Relaxed surfaces of MgTiN2 (R-3m)

Miller indices refer to the conventional cell with roughly a = 3.0 Å, c = 15.0 Å. A slab's termination, or an adsorbate's site, needn't be the most stable one. Unless it was free, the lattice is the bulk crystal's, which may come from another functional.

A (10-14) slab (7 Mg, 14 N and 7 Ti atoms), relaxed in r2SCAN:
28
Lattice="3.0104 0 0 0 6.0726 0 0 0 27.6437" pbc="T T F"
N 0 3.233 7.349
Mg 1.505 1.623 7.371
Ti 1.505 4.564 7.539
N 0 6.069 7.484
Ti 0 0.125 9.485
N 1.505 4.675 9.471
N 1.505 1.489 9.601
Mg 0 3.085 9.564
N 0 0.113 11.627
Ti 1.505 1.526 11.706
N 0 2.982 11.745
Mg 1.505 4.587 11.673
Mg 0 0 13.822
N 1.505 1.601 13.761
Ti 0 3.036 13.822
N 1.505 4.471 13.882
N 0 3.091 15.899
Ti 1.505 4.546 15.938
Mg 1.505 1.486 15.971
N 0 5.959 16.017
N 1.505 4.584 18.043
Mg 0 2.987 18.079
N 1.505 1.397 18.173
Ti 0 5.948 18.159
Ti 1.505 1.508 20.105
N 0 0.003 20.16
N 0 2.84 20.294
Mg 1.505 4.45 20.273
